Relaxed point defects in BiSc2YS6 (R3)

Each is one defect in a periodic cell, named by the atoms that it adds and removes. Nearby atoms may have rearranged, and its site needn't be the most stable one. Unless it was free, the lattice is the bulk crystal's, which may come from another functional.

Y in place of one S atom (Bi5S29Sc10Y6, charge -3), loosely relaxed in r2SCAN:
50
Lattice="0 -7.787 -5.9601 10.1156 -5.8402 0 -3.3719 -9.7337 5.9601" pbc="T T T"
Bi 3.379 -9.687 -5.387
S 4.65 -11.923 -4.379
S 7.847 -13.278 -4.302
S 0.903 -9.849 -4.184
Sc 3.382 -13.704 -3.055
Sc -0.154 -7.767 -3.095
Sc 6.614 -7.74 -2.95
Y 6.647 -11.606 -2.513
Y 3.307 -5.884 -2.485
Y -0.015 -11.68 -2.372
S 5.737 -17.245 -1.618
S -1.13 -13.982 -1.602
S 5.415 -9.497 -1.527
S 5.67 -5.871 -1.45
S 5.374 -13.696 -1.351
S 2.481 -11.763 -1.359
S 9.187 -11.682 -1.427
S 1.962 -7.941 -1.391
S 2.096 -3.709 -1.422
S 2.198 -15.335 -1.324
S -1.222 -9.459 -1.344
Bi 8.709 -7.771 -1.064
Bi 6.613 -19.413 -0.271
Sc -0.012 -15.559 -0.084
Sc 6.632 -15.495 -0.092
Sc 3.451 -9.652 -0.123
Sc 6.65 -4.079 -0.083
Sc -0.033 -3.959 0.23
Bi 0.014 -7.844 0.536
Bi 3.362 -13.573 0.555
S 7.51 -13.612 1.459
S 1.262 -10.028 1.539
S 4.114 -19.497 1.614
S 1.103 -17.199 1.565
S -2.132 -15.764 1.62
S 4.709 -15.801 1.561
S 0.718 -13.716 1.589
S -2.161 -11.367 1.59
S 4.511 -11.316 1.576
S 4.077 -7.865 1.579
S 8.133 -9.877 1.741
S 1.208 -5.58 1.717
Y 6.658 -19.385 2.781
Sc -0.025 -11.694 2.936
Sc 6.749 -11.546 2.853
Y 6.807 -15.402 3.356
Y 3.254 -9.675 3.388
S 5.239 -13.477 4.323
S 2.018 -11.829 4.58
S -0.893 -9.806 4.57

Y in place of one S atom (Bi5S29Sc10Y6, charge +2, atomic moments summing to 0.7 μB), relaxed in r2SCAN:
50
Lattice="0 -7.787 -5.9601 10.1156 -5.8402 0 -3.3719 -9.7337 5.9601" pbc="T T T"
Bi 3.359 -9.663 -5.348
S 0.699 -9.717 -4.636
S 7.933 -13.277 -4.447
S 4.725 -11.879 -4.388
Sc 3.3 -13.618 -3.18
Sc -0.01 -7.745 -3.124
Y -0.002 -11.693 -3.021
Y 6.773 -11.655 -2.521
Y 3.334 -5.861 -2.456
S 9.248 -11.739 -1.621
S 2.2 -15.282 -1.453
S 5.431 -13.798 -1.48
S 5.572 -9.427 -1.524
S 2.07 -8.055 -1.519
S 8.751 -7.883 -1.502
S 5.865 -5.863 -1.466
S 5.983 -17.536 -1.45
S -1.213 -13.58 -1.376
S 2.33 -11.722 -1.405
S -1.054 -9.634 -1.398
S 2.241 -3.688 -1.307
Sc -0.09 -3.944 -0.363
Sc 3.503 -9.705 -0.225
Sc 0.004 -15.49 -0.093
Sc 6.793 -15.47 -0.084
Y 0.079 -11.633 0.156
Bi 3.496 -13.698 0.442
Bi 6.732 -7.707 0.426
Bi 6.633 -19.472 0.507
Bi 0.315 -8.14 0.536
S 8.027 -10.036 1.315
S 1.281 -5.557 1.348
S 4.131 -19.515 1.513
S 1.204 -17.102 1.543
S 4.8 -15.794 1.534
S 4.067 -7.906 1.516
S -1.989 -15.755 1.552
S 7.618 -13.702 1.592
S 4.458 -11.311 1.578
S 0.876 -13.664 1.692
S -2.136 -11.338 1.653
Sc 3.366 -17.454 2.821
Sc 6.733 -11.648 2.775
Sc -0.068 -11.712 3.249
Y 6.762 -15.461 3.506
Y 3.536 -9.655 3.554
S 5.565 -13.267 4.517
S 2.088 -11.699 4.579
S -0.853 -9.698 4.562
Sc 3.33 -13.58 5.829

Y in place of one S atom (Bi5S29Sc10Y6, charge +4, atomic moments summing to 0.5 μB), relaxed in r2SCAN:
50
Lattice="0 -7.787 -5.9601 10.1156 -5.8402 0 -3.3719 -9.7337 5.9601" pbc="T T T"
Bi 3.442 -9.647 -5.263
S 0.721 -9.73 -4.699
S 7.953 -13.276 -4.446
S 4.737 -11.899 -4.372
Sc 3.318 -13.648 -3.163
Sc 0.032 -7.784 -3.195
Y -0.018 -11.647 -3.094
Y 6.777 -11.686 -2.505
Y 3.353 -5.911 -2.443
S 6.008 -17.531 -1.463
S 5.402 -13.798 -1.477
S 9.265 -11.923 -1.456
S 5.59 -9.428 -1.547
S 2.048 -8.07 -1.516
S 8.759 -7.867 -1.492
S 5.889 -5.862 -1.474
S 2.189 -15.271 -1.449
S -1.182 -13.58 -1.419
S 2.278 -11.715 -1.387
S -1.068 -9.672 -1.425
S 2.275 -3.738 -1.241
Sc -0.098 -3.916 -0.413
Sc 3.54 -9.708 -0.271
Sc 0.001 -15.517 -0.112
Sc 6.783 -15.465 -0.124
Y -0.018 -11.716 0.093
Bi 6.721 -7.689 0.425
Bi 6.624 -19.48 0.484
Bi 3.485 -13.698 0.463
Bi 0.144 -7.877 0.511
S 8.028 -10.038 1.264
S 1.264 -5.556 1.331
S 1.254 -17.047 1.522
S 4.842 -15.795 1.523
S 4 -7.932 1.515
S 4.172 -19.544 1.551
S -1.988 -15.74 1.564
S 7.621 -13.666 1.558
S 4.428 -11.3 1.579
S 0.86 -13.587 1.721
S -2.066 -11.312 1.697
Sc 6.695 -11.607 2.736
Sc 3.404 -17.446 2.819
Sc -0.111 -11.771 3.367
Y 6.766 -15.436 3.512
Y 3.545 -9.649 3.6
S 5.568 -13.235 4.499
S 2.069 -11.706 4.612
S -0.85 -9.717 4.571
Sc 3.347 -13.594 5.836

Y in place of one S atom (Bi5S29Sc10Y6, charge -2, atomic moments summing to 0.7 μB), loosely relaxed in r2SCAN:
50
Lattice="0 -7.787 -5.9601 10.1156 -5.8402 0 -3.3719 -9.7337 5.9601" pbc="T T T"
Bi 3.265 -9.624 -5.352
S 0.626 -9.685 -4.676
S 7.917 -13.245 -4.413
S 4.71 -11.827 -4.37
Sc 3.248 -13.58 -3.228
Y 0.006 -11.716 -3.082
Sc 0.014 -7.787 -3.007
Y 6.749 -11.629 -2.487
Y 3.323 -5.83 -2.497
S 2.147 -8.023 -1.719
S 9.214 -11.77 -1.582
S -1.184 -9.685 -1.626
S 8.813 -7.909 -1.579
S 5.94 -17.542 -1.465
S 5.409 -13.766 -1.476
S 2.33 -11.7 -1.474
S 5.55 -9.405 -1.508
S 5.862 -5.84 -1.468
S 2.209 -15.225 -1.429
S -1.225 -13.628 -1.437
S 2.259 -3.59 -1.388
Sc -0.022 -3.996 -0.351
Sc -0.017 -15.462 -0.088
Sc 6.859 -15.442 -0.144
Sc 3.321 -9.588 -0.148
Y 0.013 -11.535 0.058
Bi 3.462 -13.654 0.432
Bi 6.779 -7.718 0.44
Bi 6.635 -19.427 0.48
S 8.019 -10.07 1.27
S 1.297 -5.529 1.281
S 4.148 -19.511 1.541
S 1.245 -17.059 1.508
S 4.737 -15.809 1.468
S 4.556 -11.271 1.528
S 4.273 -7.803 1.513
S -2.02 -15.7 1.563
S 7.53 -13.682 1.558
S 0.834 -13.608 1.628
S -2.204 -11.355 1.619
Bi 1.006 -9.213 1.625
Sc 3.36 -17.461 2.849
Sc 6.714 -11.657 2.752
Sc 0.046 -11.507 3.185
Y 6.694 -15.426 3.411
Y 3.437 -9.665 3.452
S 5.512 -13.28 4.508
S 2.102 -11.703 4.665
S -1.02 -9.71 4.694
Sc 3.319 -13.582 5.872

Sc in place of one S atom (Bi5S29Sc11Y5, charge +1), loosely relaxed in r2SCAN:
50
Lattice="0 -7.787 -5.9601 10.1156 -5.8402 0 -3.3719 -9.7337 5.9601" pbc="T T T"
Bi 3.361 -9.651 -5.415
S 0.712 -9.702 -4.622
S 7.931 -13.293 -4.427
S 4.713 -11.871 -4.377
Sc 3.299 -13.619 -3.168
Sc -0.003 -7.768 -3.084
Y -0.001 -11.692 -2.972
Y 6.774 -11.662 -2.512
Y 3.321 -5.824 -2.5
S 9.253 -11.725 -1.616
S 2.204 -15.282 -1.456
S 5.548 -9.436 -1.52
S 2.09 -8.031 -1.503
S 8.757 -7.897 -1.507
S 5.847 -5.853 -1.477
S 5.964 -17.536 -1.446
S 5.42 -13.787 -1.448
S -1.229 -13.564 -1.361
S 2.259 -11.729 -1.316
S -1.014 -9.666 -1.347
S 2.241 -3.636 -1.35
Sc -0.071 -3.943 -0.289
Sc 3.476 -9.719 -0.199
Sc -0.006 -15.464 -0.105
Sc 6.82 -15.49 -0.076
Sc 0.008 -11.681 0.088
Bi 6.729 -7.718 0.414
Bi 6.622 -19.477 0.525
Bi 3.471 -13.673 0.454
Bi 0.361 -8.201 0.588
S 8.021 -10.015 1.334
S 1.285 -5.57 1.371
S 4.112 -19.519 1.513
S 1.211 -17.098 1.537
S -2.005 -15.769 1.532
S 4.799 -15.783 1.542
S 4.086 -7.908 1.526
S 7.641 -13.705 1.588
S 0.829 -13.612 1.611
S -2.094 -11.333 1.583
S 4.485 -11.31 1.584
Sc 3.362 -17.444 2.821
Sc 6.79 -11.648 2.814
Sc -0.053 -11.696 3.122
Y 6.782 -15.482 3.492
Y 3.526 -9.662 3.539
S 5.573 -13.292 4.534
S 2.093 -11.729 4.53
S -0.822 -9.694 4.517
Sc 3.326 -13.587 5.833

Sc in place of one S atom (Bi5S29Sc11Y5, charge +3), loosely relaxed in r2SCAN:
50
Lattice="0 -7.787 -5.9601 10.1156 -5.8402 0 -3.3719 -9.7337 5.9601" pbc="T T T"
Bi 3.393 -9.641 -5.311
S 0.716 -9.707 -4.656
S 7.932 -13.29 -4.43
S 4.705 -11.873 -4.38
Sc 3.299 -13.65 -3.191
Y 0.044 -11.674 -3.071
Sc 0.011 -7.734 -3.134
Y 6.767 -11.655 -2.51
Y 3.323 -5.852 -2.445
S 9.242 -11.8 -1.577
S 6.009 -17.537 -1.464
S 2.187 -15.276 -1.457
S 5.398 -13.785 -1.464
S 5.538 -9.427 -1.531
S 2.067 -8.068 -1.505
S 8.756 -7.884 -1.502
S 5.865 -5.848 -1.48
S -1.172 -13.541 -1.362
S 2.208 -11.745 -1.308
S -0.992 -9.727 -1.332
S 2.256 -3.627 -1.325
Sc -0.092 -3.954 -0.392
Sc 3.474 -9.732 -0.209
Sc 0.008 -15.502 -0.1
Sc 6.794 -15.458 -0.112
Sc -0.054 -11.768 0.072
Bi 6.715 -7.709 0.42
Bi 6.618 -19.469 0.512
Bi 3.472 -13.696 0.452
Bi 0.332 -8.245 0.596
S 8.039 -10.011 1.313
S 1.288 -5.569 1.324
S 4.126 -19.521 1.515
S 1.227 -17.032 1.547
S 4.831 -15.827 1.503
S 4.054 -7.927 1.52
S -1.987 -15.736 1.554
S 7.631 -13.697 1.571
S 0.83 -13.521 1.644
S -2.011 -11.319 1.62
S 4.458 -11.322 1.595
Sc 6.72 -11.639 2.737
Sc 3.379 -17.449 2.832
Sc -0.044 -11.664 3.273
Y 6.75 -15.453 3.483
Y 3.542 -9.65 3.577
S 5.585 -13.253 4.523
S -0.862 -9.678 4.546
S 2.088 -11.707 4.58
Sc 3.338 -13.599 5.841

Sc in place of one S atom (Bi5S29Sc11Y5, charge +5), loosely relaxed in r2SCAN:
50
Lattice="0 -7.787 -5.9601 10.1156 -5.8402 0 -3.3719 -9.7337 5.9601" pbc="T T T"
Bi 3.337 -9.677 -5.4
S 7.965 -13.404 -4.538
S 4.723 -11.932 -4.394
S 0.805 -9.816 -4.267
Sc 3.281 -13.611 -3.089
Sc 10.01 -9.748 -3.024
Sc 0.043 -7.806 -3.027
Y 6.743 -12.015 -2.604
Y 3.36 -5.819 -2.455
Y -0.088 -11.64 -2.327
S 5.866 -17.536 -1.623
S -1.392 -13.95 -1.624
S 8.748 -8.063 -1.489
S 5.864 -6.021 -1.479
S 2.093 -15.29 -1.401
S 5.294 -13.865 -1.427
S 2.477 -11.69 -1.441
S 9.157 -11.623 -1.432
S -1.259 -9.375 -1.398
S 2.012 -7.892 -1.377
S 1.976 -3.684 -1.441
Sc 6.669 -15.56 -0.157
Bi 6.641 -19.504 -0.12
Sc -0.059 -15.579 -0.102
Sc 2.99 -9.726 0.029
Sc -0.056 -3.844 0.185
Bi 3.224 -13.565 0.477
Bi -0.08 -7.734 0.57
Bi 6.622 -7.734 0.614
S 4.506 -11.211 1.371
S 4.703 -15.753 1.502
S 7.48 -13.791 1.529
S 0.679 -13.703 1.549
S 1.126 -17.245 1.623
S 4.085 -7.869 1.566
S 4.225 -19.636 1.734
S -2.174 -15.625 1.688
S -2.377 -11.549 1.667
S 1.169 -9.895 1.674
S 8.039 -9.831 1.659
S 1.077 -5.49 1.689
Sc 6.629 -11.673 2.576
Sc 3.442 -17.378 2.693
Sc -0.135 -11.71 2.923
Y 6.67 -15.544 3.498
Y 3.28 -9.714 3.52
S 5.299 -13.313 4.263
S 1.941 -11.879 4.541
S -1.001 -9.855 4.637
Sc 3.224 -13.666 5.771

Sc in place of one S atom (Bi5S29Sc11Y5, charge -1), loosely relaxed in r2SCAN:
50
Lattice="0 -7.787 -5.9601 10.1156 -5.8402 0 -3.3719 -9.7337 5.9601" pbc="T T T"
Bi 3.274 -9.624 -5.326
S 0.637 -9.698 -4.647
S 7.916 -13.273 -4.393
S 4.704 -11.828 -4.368
Sc 3.246 -13.587 -3.228
Y -0.01 -11.733 -3.073
Sc 0.038 -7.78 -3
Y 6.754 -11.629 -2.486
Y 3.325 -5.807 -2.522
S 2.162 -7.992 -1.701
S 9.211 -11.794 -1.556
S 8.808 -7.905 -1.563
S 5.939 -17.543 -1.471
S 5.391 -13.761 -1.48
S -1.098 -9.74 -1.542
S 5.538 -9.408 -1.521
S 5.861 -5.837 -1.482
S 2.199 -15.226 -1.44
S -1.205 -13.551 -1.378
S 2.225 -11.712 -1.391
S 2.25 -3.577 -1.384
Sc -0.039 -3.991 -0.376
Sc 6.857 -15.44 -0.151
Sc 3.325 -9.606 -0.183
Sc -0.02 -15.456 -0.11
Sc 0.002 -11.484 0.085
Bi 3.451 -13.651 0.44
Bi 6.755 -7.712 0.423
Bi 6.654 -19.414 0.479
S 8.02 -10.059 1.272
S 1.29 -5.523 1.287
S 4.148 -19.519 1.538
S 1.248 -17.029 1.492
S 4.765 -15.831 1.458
S -2.019 -15.712 1.547
S 7.536 -13.679 1.55
S 4.547 -11.278 1.515
S 4.221 -7.811 1.501
S 0.785 -13.526 1.569
S -2.122 -11.351 1.565
Bi 0.96 -9.29 1.575
Sc 3.365 -17.462 2.835
Sc 6.694 -11.663 2.751
Sc 0.069 -11.54 3.208
Y 6.711 -15.433 3.398
Y 3.441 -9.659 3.454
S 5.542 -13.289 4.517
S 2.111 -11.713 4.666
S -0.998 -9.718 4.672
Sc 3.337 -13.604 5.88

Sc in place of one S atom (Bi5S29Sc11Y5, charge -3), loosely relaxed in r2SCAN:
50
Lattice="0 -7.787 -5.9601 10.1156 -5.8402 0 -3.3719 -9.7337 5.9601" pbc="T T T"
Bi 3.267 -9.609 -5.422
S 0.643 -9.674 -4.66
S 7.911 -13.259 -4.395
S 4.701 -11.817 -4.361
Sc 3.237 -13.566 -3.208
Y 0.013 -11.691 -3.014
Sc 0.012 -7.806 -2.973
Y 6.75 -11.634 -2.485
Y 3.324 -5.805 -2.532
S 2.168 -7.994 -1.711
S 9.217 -11.736 -1.59
S 8.816 -7.903 -1.581
S 5.92 -17.535 -1.471
S 5.411 -13.76 -1.455
S -1.111 -9.699 -1.539
S 5.56 -9.408 -1.506
S 5.848 -5.833 -1.475
S 2.202 -15.242 -1.445
S -1.226 -13.573 -1.393
S 2.275 -11.718 -1.401
S 2.246 -3.598 -1.4
Sc -0.015 -3.995 -0.274
Sc 3.309 -9.613 -0.157
Sc 6.902 -15.458 -0.142
Sc -0.031 -15.442 -0.106
Sc -0.032 -11.578 0.051
Bi 3.447 -13.645 0.434
Bi 6.773 -7.729 0.442
Bi 6.643 -19.425 0.481
S 8.009 -10.04 1.316
S 1.285 -5.536 1.316
S 4.138 -19.51 1.535
S 1.254 -17.048 1.496
S 4.747 -15.796 1.475
S -2.033 -15.708 1.547
S 4.567 -11.3 1.528
Bi 0.998 -9.294 1.54
S 4.269 -7.806 1.516
S 7.555 -13.675 1.565
S 0.795 -13.568 1.567
S -2.158 -11.357 1.568
Sc 3.367 -17.45 2.848
Sc 6.743 -11.654 2.778
Sc 0.029 -11.53 3.101
Y 6.716 -15.441 3.397
Y 3.419 -9.677 3.424
S 5.514 -13.298 4.512
S 2.098 -11.731 4.627
S -1.002 -9.701 4.663
Sc 3.314 -13.581 5.876

Sc in place of one S atom (Bi5S29Sc11Y5, charge +2, atomic moments summing to 0.7 μB), loosely relaxed in r2SCAN:
50
Lattice="0 -7.787 -5.9601 10.1156 -5.8402 0 -3.3719 -9.7337 5.9601" pbc="T T T"
Bi 3.37 -9.647 -5.385
S 0.712 -9.721 -4.627
S 7.933 -13.288 -4.433
S 4.71 -11.868 -4.383
Sc 3.301 -13.627 -3.18
Sc 0.003 -7.752 -3.114
Y 0.017 -11.687 -2.99
Y 6.77 -11.654 -2.516
Y 3.322 -5.84 -2.475
S 9.248 -11.761 -1.6
S 2.198 -15.276 -1.456
S 5.412 -13.782 -1.46
S 5.543 -9.43 -1.519
S 2.078 -8.047 -1.505
S 8.754 -7.896 -1.499
S 5.856 -5.856 -1.475
S 5.984 -17.536 -1.449
S 2.237 -3.625 -1.369
S -1.206 -13.556 -1.34
S 2.248 -11.732 -1.318
S -1.004 -9.678 -1.335
Sc -0.074 -3.951 -0.349
Sc 3.473 -9.721 -0.2
Sc 0.007 -15.491 -0.107
Sc 6.797 -15.47 -0.086
Sc 0.01 -11.682 0.118
Bi 6.724 -7.715 0.421
Bi 6.629 -19.475 0.523
Bi 3.47 -13.681 0.458
Bi 0.349 -8.213 0.586
S 8.04 -10.019 1.331
S 1.282 -5.551 1.356
S 4.119 -19.518 1.511
S 1.212 -17.085 1.546
S -1.994 -15.764 1.537
S 4.808 -15.799 1.531
S 4.066 -7.914 1.525
S 7.632 -13.7 1.588
S 0.837 -13.611 1.617
S -2.089 -11.325 1.593
S 4.478 -11.311 1.592
Sc 3.367 -17.452 2.826
Sc 6.754 -11.648 2.786
Sc -0.041 -11.683 3.143
Y 6.768 -15.473 3.495
Y 3.531 -9.656 3.562
S 5.582 -13.273 4.53
S 2.084 -11.72 4.547
S -0.831 -9.695 4.517
Sc 3.328 -13.589 5.834

Sc in place of one S atom (Bi5S29Sc11Y5, charge +4, atomic moments summing to 0.6 μB), loosely relaxed in r2SCAN:
50
Lattice="0 -7.787 -5.9601 10.1156 -5.8402 0 -3.3719 -9.7337 5.9601" pbc="T T T"
Bi 3.359 -9.674 -5.392
S 7.978 -13.369 -4.534
S 4.724 -11.908 -4.368
S 0.814 -9.812 -4.265
Sc 3.276 -13.589 -3.072
Sc -0.032 -7.779 -3.099
Y 6.777 -12.014 -2.616
Y 3.352 -5.833 -2.444
Y -0.101 -11.622 -2.343
S 5.849 -17.533 -1.623
S -1.386 -13.932 -1.61
S 8.821 -8.026 -1.485
S 5.858 -5.958 -1.463
S 2.099 -15.298 -1.396
S 5.296 -13.857 -1.419
S 2.455 -11.712 -1.42
S 9.179 -11.609 -1.432
S -1.273 -9.364 -1.4
S 1.987 -7.912 -1.406
S 1.993 -3.685 -1.434
Bi 6.637 -19.495 -0.11
Sc -0.05 -15.573 -0.09
Sc 6.654 -15.558 -0.15
Sc 3.049 -9.717 -0.011
Sc -0.067 -3.828 0.184
Bi 6.391 -7.942 0.432
Bi 3.24 -13.586 0.495
Bi -0.056 -7.741 0.543
S 4.492 -11.239 1.408
S 4.698 -15.782 1.536
S 7.493 -13.787 1.52
S 1.138 -17.239 1.631
S 0.694 -13.709 1.565
S 1.178 -9.928 1.627
S 8.029 -9.849 1.635
S 3.98 -7.87 1.563
S -2.151 -15.606 1.681
S -2.353 -11.541 1.668
S 1.079 -5.484 1.69
S 4.239 -19.6 1.76
Sc 6.647 -11.673 2.574
Sc 3.428 -17.395 2.792
Sc 6.653 -19.461 2.941
Sc -0.111 -11.711 2.929
Y 6.695 -15.528 3.491
Y 3.258 -9.731 3.502
S 5.319 -13.309 4.269
S 1.958 -11.883 4.558
S -0.976 -9.841 4.628
Sc 3.272 -13.674 5.826

Sc in place of one S atom (Bi5S29Sc11Y5, charge -2, atomic moments summing to 0.7 μB), loosely relaxed in r2SCAN:
50
Lattice="0 -7.787 -5.9601 10.1156 -5.8402 0 -3.3719 -9.7337 5.9601" pbc="T T T"
Bi 3.276 -9.619 -5.377
S 0.635 -9.686 -4.648
S 7.913 -13.26 -4.394
S 4.701 -11.822 -4.361
Sc 3.243 -13.578 -3.217
Y 0.008 -11.697 -3.018
Sc 0.022 -7.786 -2.986
Y 6.752 -11.625 -2.486
Y 3.323 -5.807 -2.525
S 2.161 -7.996 -1.714
S 9.218 -11.756 -1.574
S 8.815 -7.908 -1.567
S 5.922 -17.545 -1.472
S 5.406 -13.761 -1.467
S -1.108 -9.699 -1.54
S 5.55 -9.404 -1.509
S 5.853 -5.836 -1.478
S 2.202 -15.236 -1.447
S -1.222 -13.575 -1.384
S 2.264 -11.721 -1.396
S 2.252 -3.572 -1.396
Sc -0.015 -3.992 -0.324
Sc 6.882 -15.454 -0.15
Sc 3.308 -9.604 -0.164
Sc -0.019 -15.46 -0.109
Sc -0.02 -11.557 0.065
Bi 3.456 -13.65 0.434
Bi 6.76 -7.718 0.437
Bi 6.639 -19.423 0.484
S 8.025 -10.045 1.302
S 1.282 -5.519 1.312
S 4.135 -19.512 1.53
S 1.25 -17.046 1.495
S 4.757 -15.819 1.468
S -2.023 -15.708 1.546
S 4.559 -11.287 1.52
S 4.254 -7.807 1.514
S 7.542 -13.68 1.558
S 0.798 -13.567 1.564
S -2.153 -11.353 1.566
Bi 0.997 -9.28 1.564
Sc 3.367 -17.458 2.846
Sc 6.715 -11.658 2.76
Sc 0.053 -11.526 3.11
Y 6.707 -15.437 3.401
Y 3.421 -9.671 3.435
S 5.526 -13.292 4.515
S 2.094 -11.724 4.639
S -0.996 -9.72 4.663
Sc 3.316 -13.591 5.875

Bi in place of one S atom (Bi6S29Sc10Y5, charge -1), loosely relaxed in r2SCAN:
50
Lattice="0 -7.787 -5.9601 10.1156 -5.8402 0 -3.3719 -9.7337 5.9601" pbc="T T T"
Bi 3.383 -9.789 -5.491
S 7.974 -13.257 -4.443
S 4.745 -11.938 -4.416
S 0.873 -9.921 -4.335
Sc -0.009 -7.83 -3.156
Sc 3.404 -13.686 -3.109
Y 6.785 -11.61 -2.545
Y 3.333 -5.869 -2.544
Y 0.023 -11.724 -2.438
Bi 9.056 -8.064 -1.647
S 5.441 -13.744 -1.463
S 2.527 -11.752 -1.472
S -1.201 -9.505 -1.487
S 5.531 -9.462 -1.494
S 2.039 -7.988 -1.469
S 5.811 -5.909 -1.485
S 5.825 -17.559 -1.444
S 2.216 -15.325 -1.378
S -1.376 -13.825 -1.437
S 9.274 -11.853 -1.438
S 2.249 -3.704 -1.409
Sc 6.709 -15.535 -0.159
Sc -0.024 -15.575 -0.142
Sc 3.396 -9.722 -0.15
Sc 0.12 -4.112 0.01
Bi 0.01 -7.884 0.428
Bi 6.899 -7.796 0.377
Bi 6.672 -19.433 0.484
Bi 3.384 -13.598 0.462
S 4.064 -19.54 1.432
S 7.519 -13.557 1.394
S 1.112 -17.206 1.511
S -2.055 -15.807 1.517
S 4.76 -15.718 1.537
S 0.775 -13.748 1.529
S -2.149 -11.269 1.505
S 4.59 -11.318 1.532
S 1.357 -10.088 1.496
S 8.165 -9.962 1.599
S 4.03 -7.897 1.551
S 1.178 -5.669 1.691
Sc 3.289 -17.441 2.754
Sc -0.021 -11.719 2.831
Sc 6.724 -11.571 2.833
Y 6.914 -15.263 3.341
Y 3.315 -9.717 3.404
S 5.538 -13.276 4.506
S 2.037 -11.873 4.472
S -0.811 -9.814 4.478
Sc 3.33 -13.649 5.783
